Relaxed crystal structures

CsSbS2 (C2/c), relaxed in r2SCAN+rVV10:
{"group": "C2/c", "cell": {"a": 9.231, "b": 10.295, "c": 6.829, "beta": 118.91}, "sites": [["Cs", "4e", 0, 0.6545, 0.25], ["Sb", "4e", 0, 0.0817, 0.25], ["S", "8f", 0.8085, 0.9383, 0.2937]]}

BaPtS2 (P4/mbm), relaxed in r2SCAN+rVV10:
{"group": "P4/mbm", "cell": {"a": 7.1, "c": 3.627}, "sites": [["Ba", "2a", 0, 0, 0], ["Pt", "2d", 0, 0.5, 0], ["S", "4h", 0.1514, 0.6514, 0.5]]}

BaPtS2 (Cmcm), relaxed in r2SCAN+rVV10:
{"group": "Cmcm", "cell": {"a": 6.714, "b": 10.636, "c": 5.7}, "sites": [["Ba", "4c", 0, 0.3483, 0.25], ["Pt", "4a", 0, 0, 0], ["S", "8g", 0.238, 0.095, 0.25]]}

CsAuS2 (P4/mbm), relaxed in r2SCAN+rVV10:
{"group": "P4/mbm", "cell": {"a": 7.974, "c": 3.58}, "sites": [["Cs", "2a", 0, 0, 0], ["Au", "2d", 0, 0.5, 0], ["S", "4h", 0.1377, 0.6377, 0.5]]}

NaAuS2 (C2/m), relaxed in r2SCAN+rVV10:
{"group": "C2/m", "cell": {"a": 8.216, "b": 3.524, "c": 7.995, "beta": 129.94}, "sites": [["Au", "2a", 0, 0, 0], ["Na", "2d", 0, 0.5, 0.5], ["S", "4i", 0.3644, 0, 0.746]]}

KAsS2 (C2/c), relaxed in r2SCAN+rVV10:
{"group": "C2/c", "cell": {"a": 8.351, "b": 9.313, "c": 6.505, "beta": 119.53}, "sites": [["K", "4e", 0, 0.1506, 0.25], ["As", "4e", 0, 0.5744, 0.25], ["S", "8f", 0.1996, 0.4289, 0.2132]]}

KAsS2 (C2/c), relaxed in r2SCAN:
{"group": "C2/c", "cell": {"a": 8.401, "b": 9.559, "c": 6.539, "beta": 119.49}, "sites": [["K", "4e", 0, 0.1513, 0.25], ["As", "4e", 0, 0.5708, 0.25], ["S", "8f", 0.1981, 0.4294, 0.2126]]}

NaAsS2 (C2/c), relaxed in r2SCAN+rVV10:
{"group": "C2/c", "cell": {"a": 7.817, "b": 8.187, "c": 6.499, "beta": 122.46}, "sites": [["Na", "4e", 0, 0.1373, 0.25], ["As", "4e", 0, 0.5848, 0.25], ["S", "8f", 0.2161, 0.4123, 0.2297]]}
